Relaxed structures: amorphous Al0.9Ho0.1O0.91N0.39 on GaN

The learned potential PET-MAD made the insulator by melting and quenching. DFT then relaxed each cell, the stacks only partly.

A cell of the glass alone (Al48Ho5N21O48), relaxed in r2SCAN:
122
Lattice="11.2454 0.0846 0.0295 0.0846 11.2438 -0.0219 0.0295 -0.0219 11.4948" pbc="T T T"
Al 0.052 2.488 0.022
Al 5.736 4.074 0.126
O 9.448 7.768 0.111
Al 9.213 9.509 0.291
Al 4.471 10.174 0.262
O 5.106 2.379 0.426
O 10.556 10.609 0.585
N 9.91 4.884 1.154
O 2.937 4.099 1.317
Ho 1.07 5.449 1.301
O 1.72 7.572 1.26
Al 9.367 6.623 1.468
N 7.347 1.431 1.647
O 5.593 7.777 1.561
O 8.105 9.711 1.713
Al 11.112 0.436 1.831
Al 5.418 1.269 1.825
O 11.045 2.261 1.809
O 5.563 4.668 1.766
N 4.631 10.925 1.92
O 7.721 6.716 2.163
Al 6.027 6.228 2.266
Al 4.189 3.718 2.543
Al 7.112 8.464 2.476
Al 8.175 11.283 2.498
Al 10.193 3.71 2.571
O 10.509 7.337 2.642
O 1.108 10.948 2.926
O 9.747 0.326 2.957
Ho 1.176 8.667 3.095
Al 7.21 2.411 3.282
O 0.484 4.349 3.306
N 5.333 2.415 3.364
Al 4.544 10.223 3.625
O 6.039 9.263 3.7
N 8.863 3.183 3.816
O 3.283 4.601 3.767
O 5.231 6.423 3.827
N 2.644 1.907 4.062
O 1.691 6.731 4.126
O 8.222 8.253 4.07
O 7.605 0.769 4.153
Al 1.844 3.47 4.167
O 3.154 9.194 4.232
Al 9.657 1.461 4.278
Al 3.412 6.294 4.281
Al 9.808 7.551 4.282
Al 1.326 0.759 4.382
Al 0.48 5.54 4.796
O 10.85 8.908 4.785
Al 4.25 1.841 4.932
O 11.248 2.095 4.895
N 9.975 5.945 5.14
Al 6.947 8.737 5.086
Al 8.812 4.516 5.309
N 4.562 11.161 5.415
O 7.023 4.847 5.531
Al 5.742 6.048 5.522
O 1.58 4.418 5.677
Al 7.907 0.281 5.847
N 9.661 0.417 5.915
Al 3.063 10.071 5.857
N 1.381 10.905 5.887
N 3.932 6.202 6.024
Al 10.918 10.121 6.057
O 6.301 7.591 6.214
O 7.246 10.012 6.155
N 4.353 3.066 6.371
Al 3.227 4.535 6.455
Al 10.322 2.047 6.625
O 6.774 1.114 6.859
N 9.171 3.475 6.87
Al 5.78 10.934 6.853
Ho 6.546 3.24 7.203
Al 3.429 7.39 7.345
Al 1.35 0.493 7.548
N 3.147 9.234 7.545
O 10.963 9.257 7.645
Al 6.266 8.123 7.928
O 11.171 1.502 8.022
O 1.814 7.09 7.975
O 2.733 1.321 8.092
Al 3.707 2.779 8.246
Al 9.894 4.499 8.223
N 3.196 4.624 8.324
O 0.274 4.787 8.277
O 6.321 5.028 8.448
Al 1.345 8.898 8.396
N 5.863 9.88 8.416
O 4.802 7.163 8.502
O 7.743 7.534 8.613
O 5.34 2.462 8.875
Al 1.668 5.548 8.861
O 1.405 10.711 9.01
Al 4.719 5.427 9.083
Al 4.135 9.686 9.183
Al 7.435 5.984 9.433
Ho 9.818 7.961 9.365
N 9.104 5.34 9.621
Ho 10.505 0.251 9.898
Al 7.072 10.361 9.885
Al 2.387 0.842 9.962
O 0.785 8.315 10.013
N 8.877 9.968 10.034
O 3.168 2.474 10.171
Al 5.017 1.517 10.311
N 4.057 11.218 10.303
O 6.788 0.842 10.398
O 2.105 5.954 10.594
O 4.477 4.71 10.671
N 9.622 2.309 10.826
O 6.379 6.421 10.772
N 3.799 8.564 10.805
Al 2.827 3.992 11.025
Al 2.146 7.726 11.043
O 0.984 1.029 11.069
Al 9.152 4.185 11.06
O 1.017 3.858 11.187
O 6.18 9.478 11.157
O 7.411 3.656 11.251
Al 5.488 7.83 11.286
Al 7.863 1.883 11.4

A cell of the glass alone (Al48Ho5N21O48), relaxed in r2SCAN:
122
Lattice="11.5168 -0.1207 -0.0261 -0.1207 11.1873 -0.0411 -0.0261 -0.0411 11.4008" pbc="T T T"
O 1.435 2.6 0.178
N 6.337 1.873 0.321
Al 1.853 0.84 0.516
Al 3.023 9.285 0.472
Al 9.238 10.006 0.574
N 8.169 4.446 1.124
Al 4.727 1.309 1.158
Al 2.763 3.677 1.157
Al 9.966 4.091 1.197
N 7.443 10.097 1.163
Al 4.424 6.665 1.525
Al 7.29 2.796 1.593
O 10.656 5.721 1.644
Al 0.938 6.199 1.573
N 4.085 8.466 1.646
O 10.621 10.114 1.585
O 3.8 5.067 1.878
O 1.363 4.509 2.018
O 1.461 0.783 2.244
O 8.432 1.62 2.15
N 3.717 2.511 2.284
O 4.092 11.111 2.312
O 5.937 6.37 2.415
O 10.621 3.117 2.535
Al 7.311 5.241 2.574
O 1.491 7.216 2.813
Al -0.029 10.991 2.897
Al 7.365 10.453 3.006
Al 3.005 1.03 3.125
N 6.429 3.634 3.051
Al 4.607 3.971 3.077
Al 4.526 9.519 3.084
Al 10.013 6.22 3.248
Al 9.567 1.978 3.38
Al 0.43 4.002 3.433
O 6.261 8.995 3.353
N 8.265 6.63 3.57
Al 6.564 7.339 3.735
O 10.631 7.747 3.789
O 10.649 0.762 3.98
Al 0.812 8.221 4.022
O 8.752 9.924 3.991
O 0.911 9.955 3.966
N 6.549 0.496 4.075
O 10.828 5.048 4.267
Al 6.824 2.274 4.387
Al 9.102 8.285 4.417
O 8.63 2.771 4.653
O 4.267 4.562 4.727
O 2.693 0.929 4.799
N 4.157 9.534 4.89
N 1.127 3.579 5.102
O 5.869 6.81 5.265
Al 5.541 10.763 5.333
Al 2.808 4.264 5.664
O 1.278 8.104 5.723
Al 1.678 1.921 5.846
Ho 9.884 -0.095 5.942
Al 11.154 4.407 5.885
Al 6.009 4.864 5.892
Ho 2.175 10.189 5.914
N 6.238 2.984 5.988
Al 5.017 8.28 6.006
O 9.172 8.456 6.123
Al 8.297 3.09 6.447
O 6.427 9.424 6.374
N 0.578 0.699 6.613
O 3.148 2.805 6.634
O 2.513 5.68 6.645
O 7.736 4.884 6.731
O 5.152 0.516 6.753
O 8.524 1.31 6.837
Al 4.843 2.254 7.014
O 11.334 5.762 7.035
Al 1.235 6.944 7.002
O 10.025 3.682 7.051
Al 7.836 8.707 7.181
O 5.4 5.318 7.49
N 4.134 7.866 7.479
Al 3.897 6.131 7.687
O 8.492 10.144 7.986
Ho 6.874 0.452 8.166
O 2.522 10.189 8.216
Al 7.151 5.528 8.294
Al 0.596 0.768 8.411
Al 10.388 4.923 8.37
O 7.47 7.435 8.361
N 1.455 7.543 8.733
Al 3.062 8.572 8.664
N 5.072 2.174 8.859
O 11.197 10.36 8.94
O 2.107 1.343 9.221
O 11.038 1.866 9.208
O 3.303 5.547 9.252
O 7.919 2.259 9.353
N 9.012 5.557 9.415
Al 9.499 10.249 9.405
O 0.448 4.678 9.458
Al 1.655 6.022 9.74
Al 8.629 7.357 9.802
Al 2.812 10.881 9.831
Al 3.592 2.193 9.915
N 6.382 4.65 9.925
Al 6.357 2.8 9.987
O 6.368 10.484 10.011
Al 9.461 1.879 10.1
Al 0.311 3.124 10.333
Ho 0.267 8.765 10.282
O 3.765 9.149 10.253
Al 4.638 5.11 10.36
N 9.572 8.746 10.462
N 9.118 0.25 10.765
Al 7.794 5.275 10.915
O 3.649 3.708 10.959
O 10.242 3.178 11.123
O 7.505 7.021 11.129
N 3.6 0.849 11.195
O 4.773 6.595 11.235
Ho 6.001 8.632 11.228
N 1.59 10.23 11.241
Al 7.311 0.225 11.35
O 1.322 6.665 11.356

A cell of the glass alone (Al48Ho5N21O48), relaxed in r2SCAN:
122
Lattice="11.1331 0.1044 -0.1939 0.1044 11.1675 0.1506 -0.1939 0.1506 11.4993" pbc="T T T"
O 6.041 0.489 0
Al 10.245 3.553 0.086
Al 7.027 3.377 0.244
N 4.932 7.626 0.277
N 1.054 10.418 0.44
N 5.299 4.14 0.545
O 9.177 11.181 0.559
Al 4.306 0.523 0.667
Al 10.85 0.583 0.712
O 7.937 6.815 0.784
O 4.045 9.902 1.027
Al 7.47 0.55 1.185
Al 0.289 6.439 1.243
O 7.852 2.327 1.412
O 1.676 5.435 1.673
O 10.506 3.612 1.907
Al 4.758 8.364 1.915
O 2.702 3.344 2.129
O 10.109 6.248 2.093
Al 4.36 4.129 2.19
O 3.763 0.74 2.434
Al 8.368 6.311 2.406
Ho 2.002 9.788 2.42
O 0.225 0.247 2.613
O 0.873 7.685 2.601
Al 8.894 3.218 2.665
O 3.324 7.981 2.84
Al 1.001 4.033 2.889
N 6.155 7.926 3.029
N 6.948 11.22 2.962
N 7.903 4.692 3.145
Al 2.359 6.467 3.076
O 4.081 5.596 3.241
O 4.892 2.878 3.294
Al 3.081 2.098 3.522
Al 5.192 0.665 3.691
Al 10.831 7.015 3.66
Al 6.685 9.513 3.764
N 9.274 1.893 3.948
Al -0.017 1.24 4.019
O 8.925 7.094 3.994
N 1.323 2.587 4.123
Al 5.198 6.816 4.202
N 0.959 5.42 4.259
O 5.077 10.121 4.421
Al 7.943 0.501 4.482
Ho 6.429 3.656 4.62
O 2.173 9.618 4.692
O 10.801 8.416 4.93
O 3.859 1.255 4.97
O 6.371 1.348 5.04
Al 8.122 5.758 4.971
O 6.321 5.793 5.085
N 7.906 9.819 5.112
Al 3.781 9.358 5.277
O 0.195 0.136 5.445
Al 1.15 3.886 5.481
O 4.266 7.659 5.542
Al 9.092 8.473 5.596
Al 9.337 2.653 5.656
O 8.451 4.148 5.742
Al 0.777 9.562 5.73
Al 5.052 1.583 6.298
O 8.613 6.873 6.349
O 8.531 1.219 6.395
N 11.045 2.858 6.415
O 5.115 3.354 6.389
Al 0.632 1.004 6.929
N 2.347 4.346 6.87
O 3.903 9.643 7.03
Al 4.178 4.509 7.271
O 9.23 9.271 7.268
Ho 7.117 10.061 7.325
Al 4.466 7.932 7.422
O 0.905 9.446 7.465
O 4.722 6.077 7.672
O 6.252 8.104 7.747
N 2.238 1.099 7.817
Al 8.948 6.021 7.794
N 5.309 0.619 7.866
Al 1.205 5.199 8.038
N 10.541 5.277 8.036
O 10.639 0.557 8.072
Al 8.945 1.138 8.086
Al 2.475 2.853 8.098
Al 10.629 3.49 8.112
Al 10.581 9.888 8.117
O 7.454 5.102 8.157
Al 3.727 11.009 8.198
Al 6.269 6.452 8.443
O 9.081 2.819 8.616
O 3.918 3.592 8.823
O 1.154 3.482 9.135
O 1.24 6.605 9.063
O 3.843 8.02 9.133
N 7.935 11.319 9.207
Al 7.713 3.734 9.296
Al 6.232 0.962 9.528
O 9.047 6.786 9.459
Al 10.767 6.349 9.736
O 10.253 9.684 9.841
Al 2.643 7.07 9.928
O 3.487 10.601 9.906
N 6.342 2.771 10.013
Ho 1.51 0.832 10.203
N 6.343 6.396 10.227
Al 4.569 3.114 10.423
Al 8.668 10.323 10.551
O 3.178 5.587 10.671
Al 8.064 6.08 10.776
Al 3.738 9.14 10.839
N 8.374 4.306 10.986
O 2.112 8.383 10.963
O 7.354 9.32 10.97
N 3.261 1.998 11.104
O 10.914 7.581 11.11
Al 0.474 9.061 11.098
O -0.117 5.032 11.238
Al 4.84 5.973 11.223
N 0.002 2.165 11.43
Al 6.517 7.926 11.377
Ho 1.838 3.838 11.495

A cell of the glass alone (Al48Ho5N21O48), relaxed in r2SCAN:
122
Lattice="11.0464 0.0546 -0.1191 0.0546 11.2574 0.1142 -0.1191 0.1142 11.2023" pbc="T T T"
Al 1.047 1.295 0.046
Al 8.063 5.622 0.062
O 10.648 0.119 0.305
Al 8.421 8.505 0.48
Al 5.442 4.183 0.664
O 1.531 8.582 0.666
N 9.34 4.586 0.837
O 10.167 8.709 0.774
O 4.912 9.787 0.926
Al 8.711 2.88 1.003
Al 0.159 4.449 1
O 7.917 10.126 0.996
N 3.677 4.65 1.053
Al 6.276 10.843 1.169
Al 2.814 2.97 1.304
N 0.964 2.768 1.398
N 6.808 3.068 1.368
N 8.021 6.936 1.395
O 3.911 7.451 1.612
Al 0.444 7.686 1.734
N 0.217 5.934 2.248
O 9.495 1.923 2.308
Al 4.515 8.903 2.368
Ho 9.809 11.012 2.416
Al 9.307 5.809 2.457
Al 3.801 5.966 2.583
N 6.165 0.411 2.699
O 3.054 2.15 2.925
Al 6.877 7.057 2.915
Al 1.182 1.852 3.018
Al 6.54 2.248 2.991
O 5.6 5.725 3.127
O 6.112 8.665 3.171
N 0.711 0.13 3.283
O 0.537 8.488 3.326
N 3.535 9.848 3.578
Al 1.68 9.902 3.632
O 9.718 4.612 3.694
O 2.592 4.789 3.664
Al 0.538 4.845 3.843
Al 6.864 10.227 3.82
Al 9.687 2.848 3.901
O 8.559 9.805 3.933
O 5.26 3.141 3.999
O 8.222 6.775 4.029
O 7.873 2.532 4.076
O 0.515 3.034 4.121
O 3.452 7.03 4.227
Al 3.467 3.315 4.335
Ho 4.321 0.523 4.382
Al 5.735 4.88 4.831
Al 3.593 8.626 4.939
Al 0.433 7.757 4.987
O 1.862 8.948 5.33
N 0.812 5.944 5.386
Al 2.735 5.857 5.356
O 6.2 10.778 5.351
O 2.943 2.112 5.492
O 7.327 4.624 5.609
O 5.931 6.542 5.632
O 9.65 2.457 5.73
O 4.004 4.516 5.689
Al 8.886 9.429 5.667
Al 7.929 2.994 5.784
Al 7.753 6.645 5.785
N 10.525 8.753 6.112
O 8.854 11.158 6.138
O 4.505 8.688 6.411
O 3.573 11.058 6.437
Al 7.114 0.201 6.546
O 6.669 1.941 6.468
Al 10.083 0.97 6.611
Al 2.373 1.074 6.748
Al 0.957 9.674 6.704
O 9.203 6.088 6.822
N 7.819 8.394 6.828
N 0.72 0.207 6.904
Al 10.98 5.633 6.905
Al 4.978 7.094 6.975
N 3.211 6.434 7.13
Al 3.801 9.784 7.626
Al 3.779 4.741 7.657
Al 6.221 2.95 7.89
O 8.024 3.377 7.984
N 10.532 4.241 8.139
N 5.527 4.613 8.067
Al 8.838 4.915 8.096
O 0.483 6.796 8.198
Ho 9.651 8.113 8.224
N 2.079 9.261 8.188
O 9.577 1.127 8.264
Al 2.143 7.362 8.351
Al 6.733 8.994 8.444
N 7.138 10.859 8.353
O 2.51 1.192 8.515
O 5.865 7.346 8.494
O 5.067 1.732 8.564
Al 1.318 10.989 8.862
N 2.752 4.039 9.049
Al 9.559 2.647 9.078
N 4.803 9.752 9.114
Al 6.255 5.797 9.19
Al 5.619 11.348 9.209
Al 0.906 3.882 9.348
O 10.624 9.915 9.33
O 8.114 5.857 9.41
Al 3.582 2.365 9.567
O 2.925 6.944 9.919
O 8.03 8.725 9.888
Ho 8.695 11.198 9.94
O 0.196 2.375 9.951
N 8.349 2.244 10.501
O 5.04 3.114 10.564
Al 2.744 5.326 10.594
O 1.653 10.954 10.607
O 6.1 0.581 10.744
O 0.982 5.017 10.765
Ho 3.356 8.962 10.772
Al 6.545 2.266 10.928
O 6.177 5.56 10.951
O 2.758 1.96 11.131
Al 0.254 9.872 11.141

A cell of the glass alone (Al48Ho5N21O48), relaxed in r2SCAN:
122
Lattice="11.4484 -0.0695 -0.192 -0.0695 11.0397 0.1823 -0.192 0.1823 11.3194" pbc="T T T"
Al 7.053 0.787 0.203
N 5.228 0.443 0.303
O 3.529 4.589 0.261
O 10.658 4.894 0.31
O 5.716 5.827 0.307
Al 2.534 3.101 0.383
Al 4.659 9.706 0.592
Al -0.031 10.242 0.726
N 8.432 7.33 0.914
O 5.672 3.086 0.985
O 8.329 4.358 0.963
Al 6.602 7.21 1.098
N 2.745 6.94 1.165
Al 9.355 5.864 1.279
Al 9.641 1.347 1.429
O 1.504 4.351 1.524
Al 4.638 1.637 1.682
N 7.801 1.546 1.793
N 2.895 2.001 1.753
O 0.915 9.23 1.839
O 10.292 10.71 1.825
Al 7.197 3.387 1.881
Al 3.012 5.296 1.959
Al 11.35 4.155 2.069
O 3.96 9.378 2.214
Al 2.457 8.33 2.345
N 10.541 2.479 2.531
O 10.412 5.558 2.66
N 5.975 7.447 2.757
Al 11.272 9.688 2.955
Ho 1.341 1.891 3.227
Al 7.031 0.888 3.393
N 6.785 4.455 3.391
N 5.332 1.76 3.462
N 3.974 4.962 3.53
Al 5.409 8.989 3.512
O 6.567 10.281 3.491
Al 5.561 6.033 3.677
Al 5.207 3.584 3.892
O 10.778 8.346 3.902
O 0.681 4.095 4.008
O 2.012 7.931 3.988
O 0.511 10.99 4.136
Al 9.747 2.461 4.202
Al 10.661 5.243 4.378
Al 7.983 5.223 4.576
O 8.162 1.682 4.68
O 9.352 4.067 4.799
O 9.214 6.522 4.756
Al 4.346 1.514 5.022
O 2.57 1.853 5.017
Al 0.716 7.679 5.056
O 4.796 8.638 5.094
Al 11.235 0.099 5.29
Al 9.655 8.265 5.316
O 10.94 1.838 5.439
Ho 2.451 4.297 5.384
O 6.608 5.974 5.516
O 9.677 10.247 5.506
O 4.679 3.27 5.601
O 0.475 5.979 5.616
O 8.062 8.529 6.2
N 4.198 0.223 6.303
Al 7.867 1.977 6.488
N 11.205 8.07 6.49
Al 4.16 9.313 6.508
Al 2.473 1.027 6.728
Al 7.515 6.978 6.76
Al 8.486 10.111 6.84
O 1.018 10.897 6.795
O 3.315 5.555 6.914
Al 11.123 2.62 7.1
Al 11.013 6.16 7.147
N 7.391 0.363 7.195
O 1.757 2.825 7.21
N 7.142 3.465 7.341
O 10.71 4.315 7.26
Ho 5.376 4.976 7.262
N 9.015 6.167 7.449
N 2.707 8.547 7.402
Al 1.031 9.213 7.414
O 9.353 2.271 7.498
Al 5.555 11.114 7.744
Al 8.898 4.25 7.752
Al 2.594 6.722 8.002
O 6.295 6.824 8.067
N 5.179 9.386 8.268
O 9.536 9.996 8.272
O 0.993 6.141 8.454
O 2.555 0.819 8.602
O 5.223 1.37 8.711
O 0.115 1.863 8.814
Al 6.347 2.767 8.885
Al 1.892 2.549 8.979
Al 3.604 8.827 9.095
Ho 8.899 0.758 9.234
Al 8.885 6.536 9.244
Al 10.5 8.876 9.22
O 0.732 9.464 9.175
Al 6.163 8.18 9.289
O 5.373 4.143 9.389
O 8.75 4.729 9.545
N 3.291 7.094 9.646
O 7.944 8.092 9.612
O 10.5 7.162 9.665
Al 1.596 10.797 9.922
Al 4.088 0.996 10.007
O 7.295 2.066 10.152
O 3.219 2.519 10.23
O 1.044 3.566 10.393
O 3.237 10.145 10.41
Al -0.027 2.091 10.569
Ho 0.98 6.012 10.674
O 10.086 9.52 10.817
N 9.779 2.163 11.011
Al 9.206 3.895 11.005
N 0.834 0.594 11.051
Al 5.001 4.444 11.073
N 5.397 8.482 11.127
O 7.725 10.614 11.079
Al 8.402 8.967 11.185
Al 4.021 7.064 11.29

A cell of the glass alone (Al48Ho5N21O48), relaxed in r2SCAN:
122
Lattice="11.1164 -0.1278 -0.1878 -0.1278 11.163 0.1626 -0.1878 0.1626 11.4404" pbc="T T T"
Al 10.788 1.889 -0.009
O 5.7 3.407 -0.018
N 8.722 5.785 -0.033
O 6.666 7.927 0.039
O 4.184 9.404 0.101
Al 7.262 4.528 0.274
O 2.976 4.095 0.416
O 0.465 5.427 0.659
Al 5.337 1.915 0.862
O 9.868 3.112 0.907
O 9.373 0.698 0.998
O 5.82 5.581 1.009
Al 1.076 7.061 0.999
Al 9.935 4.913 1.096
O 6.976 1.242 1.215
O 2.912 6.927 1.224
N 1.176 1.879 1.257
Al 9.336 10.011 1.254
O -0.071 10.117 1.301
Al 8.475 2.182 1.699
Al 2.632 2.883 1.697
Al 1.304 11.149 1.752
O 7.583 3.919 1.923
Al 6.701 8.076 1.861
N 7.749 9.578 2.034
N 4.285 2.355 2.322
O 4.887 10.857 2.321
O 5.027 8.167 2.425
O 2.254 9.766 2.486
Al 6.656 10.923 2.498
O 0.415 7.583 2.6
Al 6.386 5.194 2.781
Al 3.881 6.83 2.795
N 10.106 4.932 2.874
O 7.216 6.809 3.059
Al 3.936 9.497 3.061
Ho 0.09 2.465 3.217
O 2.175 3.792 3.258
O 4.626 5.251 3.303
O 1.026 0.523 3.513
N 8.996 2.252 3.495
Al 4.805 0.997 3.583
Al 10.738 6.4 3.641
Al 1.463 8.633 3.623
Al 8.742 4.092 3.681
Al 3.969 3.636 3.895
N 6.579 0.443 4.015
N 3.082 7.833 4.086
O 7.08 4.449 4.281
O 3.643 10.759 4.458
Al 7.864 1.519 4.662
Al 7.757 7.331 4.75
O 9.549 7.122 4.796
O 4.553 2.243 4.873
Al 1.634 4.519 4.91
Al 1.719 11.038 5.047
N 0.905 6.18 5.149
O 0.528 3.146 5.276
N 1.056 9.272 5.427
O 9.326 4.485 5.548
N 6.691 8.68 5.455
O 3.207 4.113 5.591
Al 6.788 10.462 5.628
Al 2.371 7.721 5.842
O 8.333 0.257 5.976
O 7.515 2.609 6.029
Al 7.536 4.426 6.073
O 7.397 6.248 6.103
Al 10.576 6.028 6.157
Al 3.93 10.718 6.24
N 2.654 0.765 6.281
Al 10.418 3.301 6.261
Al 3.579 2.506 6.415
Al 5.258 8.085 6.383
N 3.727 8.971 6.669
O 5.569 10.986 6.85
Al 0.175 9.148 7.107
Al 8.13 1.486 7.229
O 9.782 2.156 7.467
O -0.06 4.679 7.505
O 5.191 6.713 7.498
O 2.412 6.882 7.457
N 10.678 7.232 7.536
O 4.744 2.104 7.774
Al 6.884 6.276 7.817
O 2.228 2.83 7.899
O 9.907 9.704 7.884
N 7.354 4.516 7.959
Al 2.358 0.985 8.076
Al 9.196 8.143 8.072
Al 5.412 0.409 8.386
O 1.39 9.114 8.431
Al 3.171 9.205 8.411
Al 1.287 4.167 8.542
O 0.81 0.624 8.741
O 7.124 1.3 8.652
Al 3.7 6.357 8.68
Al 10.815 1.759 8.864
Al 1.133 7.247 8.911
N 7.917 7.299 8.949
N 3.5 10.963 8.966
Ho 5.908 3.342 9.155
Ho 9.056 4.792 9.387
N 1.896 5.596 9.5
N 3.877 7.955 9.639
O 4.648 5.175 9.665
O 6.085 10.262 9.679
N 0.154 3.42 10.032
O 9.869 0.962 10.097
Ho 0.096 10.136 10.401
O 7.765 3.505 10.483
Al 5.282 8.904 10.457
Ho 7.724 0.352 10.565
O 4.76 1.204 10.848
Al 8.066 7.672 10.761
N 1.033 8.074 10.813
Al 3.437 11.111 10.84
Al 1.281 4.677 10.963
O 8.893 9.367 10.985
Al 2.858 8.216 11.194
Al 4.39 4.932 11.407
O 1.811 11.116 11.456
